Relaxed surfaces of Ba3VSe5 (Pnma)

Miller indices refer to the conventional cell with roughly a = 12.4 Å, b = 9.9 Å, c = 8.9 Å. A slab's termination, or an adsorbate's site, needn't be the most stable one. Unless it was free, the lattice is the bulk crystal's, which may come from another functional.

A (011) slab (24 Ba, 40 Se and 8 V atoms), relaxed in r2SCAN+rVV10:
72
Lattice="12.3858 0 0 0 13.3795 0 0 0 28.1693" pbc="T T F"
Se 2.741 1.269 8.146
Se 3.456 7.964 8.148
Ba 3.927 4.741 8.382
Ba 2.268 11.423 8.377
Ba 12.247 2.061 8.533
Ba 6.337 8.755 8.535
Se 6.228 2.286 8.821
Se 12.348 8.971 8.824
Se 0.656 5.156 9.02
Se 5.538 11.847 9.02
Se 6.963 5.895 9.737
Se 11.615 12.584 9.739
Se 9.691 3.275 10.113
Se 8.887 9.965 10.118
V 7.396 3.63 10.241
V 11.182 10.319 10.243
Ba 8.368 0.003 10.538
Ba 10.21 6.694 10.539
Ba 3.937 1.345 11.197
V 1.169 4.439 11.165
Ba 2.254 8.038 11.202
V 5.024 11.129 11.164
Se 3.457 4.707 11.573
Se 2.736 11.397 11.571
Se 0.649 2.24 11.669
Se 5.545 8.93 11.669
Se 6.858 2.972 12.418
Se 11.721 9.661 12.419
Se 0.102 5.743 12.711
Se 6.091 12.433 12.71
Ba 6.004 6.12 13.055
Ba 0.19 12.809 13.054
Ba 10.13 3.318 13.39
Ba 8.448 10.008 13.393
Se 9.142 6.612 13.623
Se 9.437 13.303 13.623
Se 3.244 0.782 14.546
Se 2.948 7.47 14.546
Ba 2.255 4.076 14.779
Ba 3.938 10.765 14.776
Ba 6.382 1.274 15.114
Ba 12.195 7.964 15.116
Se 12.284 1.651 15.459
Se 6.295 8.34 15.459
Se 0.665 11.112 15.75
Se 5.528 4.422 15.752
Se 11.737 5.153 16.501
Se 6.841 11.843 16.5
Se 8.928 2.686 16.597
Se 9.65 9.377 16.599
V 11.216 2.955 17.005
Ba 8.449 6.048 16.972
V 7.362 9.645 17.005
Ba 10.132 12.736 16.967
Ba 2.176 0.7 17.63
Ba 4.017 7.391 17.631
V 4.99 3.764 17.928
V 1.204 10.454 17.926
Se 2.695 4.119 18.056
Se 3.499 10.809 18.051
Se 5.423 1.498 18.432
Se 0.771 8.189 18.43
Se 11.73 2.238 19.149
Se 6.848 8.926 19.149
Se 6.158 5.108 19.348
Se 0.037 11.802 19.345
Ba 0.139 5.333 19.637
Ba 6.049 12.018 19.635
Ba 8.458 2.653 19.787
Ba 10.118 9.35 19.792
Se 9.645 6.124 20.024
Se 8.93 12.81 20.022

A (011) slab with H added as an adsorbate (24 Ba, 1 H, 40 Se and 8 V atoms, net moment 1 μB), relaxed in r2SCAN+rVV10 with the first 36 atoms held:
73
Lattice="12.3858 0 0 0 13.3795 0 0 0 28.1693" pbc="T T F"
Se 2.741 1.269 6.896
Se 3.456 7.964 6.898
Ba 3.927 4.741 7.132
Ba 2.268 11.423 7.127
Ba 12.247 2.061 7.283
Ba 6.337 8.755 7.285
Se 6.228 2.286 7.571
Se 12.348 8.971 7.574
Se 0.656 5.156 7.77
Se 5.538 11.847 7.77
Se 6.963 5.895 8.487
Se 11.615 12.584 8.489
Se 9.691 3.275 8.863
Se 8.887 9.965 8.868
V 7.396 3.63 8.991
V 11.182 10.319 8.993
Ba 8.368 0.003 9.288
Ba 10.21 6.694 9.289
Ba 3.937 1.345 9.947
V 1.169 4.439 9.915
V 5.024 11.129 9.914
Ba 2.254 8.038 9.952
Se 3.457 4.707 10.323
Se 2.736 11.397 10.321
Se 0.649 2.24 10.419
Se 5.545 8.93 10.419
Se 6.858 2.972 11.168
Se 11.721 9.661 11.169
Se 0.102 5.743 11.461
Se 6.091 12.433 11.46
Ba 6.004 6.12 11.805
Ba 0.19 12.809 11.804
Ba 10.13 3.318 12.14
Ba 8.448 10.008 12.143
Se 9.142 6.612 12.373
Se 9.437 13.303 12.373
Se 3.263 0.805 13.293
Se 2.973 7.476 13.29
Ba 2.254 4.062 13.511
Ba 3.903 10.806 13.558
Ba 6.392 1.268 13.863
Ba 12.245 7.993 13.883
Se 12.277 1.669 14.195
Se 6.295 8.389 14.246
Se 5.523 4.409 14.487
Se 0.658 11.164 14.494
Se 11.723 5.156 15.24
Se 8.912 2.695 15.347
Se 9.67 9.357 15.343
Se 6.949 11.897 15.359
Ba 8.44 6.053 15.632
V 11.2 2.962 15.749
Ba 10.211 12.731 15.659
V 7.4 9.664 15.797
Ba 2.117 0.62 16.362
Ba 3.986 7.433 16.389
V 4.972 3.761 16.662
V 1.134 10.402 16.726
Se 2.68 4.05 16.762
Se 3.491 10.829 16.83
Se 5.467 1.527 17.245
Se 0.791 8.063 17.215
Se 11.689 2.212 17.896
Se 6.076 5.219 18.039
Se 6.948 8.983 17.97
Se 12.25 11.78 18.143
Ba 0.196 5.248 18.38
Ba 5.89 11.977 18.369
Ba 8.43 2.99 18.541
Ba 10.253 9.114 18.49
Se 9.655 6 18.772
Se 8.786 13.086 18.886
H 10.038 12.932 19.624

A (011) slab with H added as an adsorbate (24 Ba, 1 H, 40 Se and 8 V atoms, net moment 1 μB), relaxed in r2SCAN+rVV10 with the first 36 atoms held:
73
Lattice="12.3858 0 0 0 13.3795 0 0 0 28.1693" pbc="T T F"
Se 2.741 1.269 6.896
Se 3.456 7.964 6.898
Ba 3.927 4.741 7.132
Ba 2.268 11.423 7.127
Ba 12.247 2.061 7.283
Ba 6.337 8.755 7.285
Se 6.228 2.286 7.571
Se 12.348 8.971 7.574
Se 0.656 5.156 7.77
Se 5.538 11.847 7.77
Se 6.963 5.895 8.487
Se 11.615 12.584 8.489
Se 9.691 3.275 8.863
Se 8.887 9.965 8.868
V 7.396 3.63 8.991
V 11.182 10.319 8.993
Ba 8.368 0.003 9.288
Ba 10.21 6.694 9.289
Ba 3.937 1.345 9.947
V 1.169 4.439 9.915
V 5.024 11.129 9.914
Ba 2.254 8.038 9.952
Se 3.457 4.707 10.323
Se 2.736 11.397 10.321
Se 0.649 2.24 10.419
Se 5.545 8.93 10.419
Se 6.858 2.972 11.168
Se 11.721 9.661 11.169
Se 0.102 5.743 11.461
Se 6.091 12.433 11.46
Ba 6.004 6.12 11.805
Ba 0.19 12.809 11.804
Ba 10.13 3.318 12.14
Ba 8.448 10.008 12.143
Se 9.142 6.612 12.373
Se 9.437 13.303 12.373
Se 3.235 0.82 13.259
Se 2.931 7.484 13.31
Ba 2.256 4.098 13.525
Ba 3.927 10.804 13.505
Ba 12.163 7.972 13.85
Ba 6.371 1.283 13.868
Se 12.276 1.645 14.189
Se 6.258 8.357 14.217
Se 5.538 4.429 14.494
Se 0.723 11.032 14.631
Se 11.733 5.139 15.238
Se 8.928 2.674 15.338
Se 9.61 9.361 15.341
Se 6.896 11.873 15.25
V 11.211 2.944 15.741
Ba 8.433 6.05 15.702
Ba 10.188 12.7 15.711
V 7.332 9.662 15.758
Ba 2.19 0.764 16.36
Ba 3.957 7.464 16.395
V 4.998 3.813 16.679
Se 3.572 11.235 16.673
Se 2.704 4.188 16.802
V 1.341 10.368 16.854
Se 0.473 8.156 17.073
Se 5.45 1.554 17.201
H 2.428 9.423 17.584
Se 11.734 2.208 17.882
Se 6.794 8.957 17.91
Se 6.151 5.171 18.091
Se 0.175 11.709 18.22
Ba 0.128 5.291 18.392
Ba 6.106 12.069 18.403
Ba 8.47 2.678 18.524
Ba 10.068 9.302 18.534
Se 9.622 6.059 18.778
Se 9.03 12.777 18.753
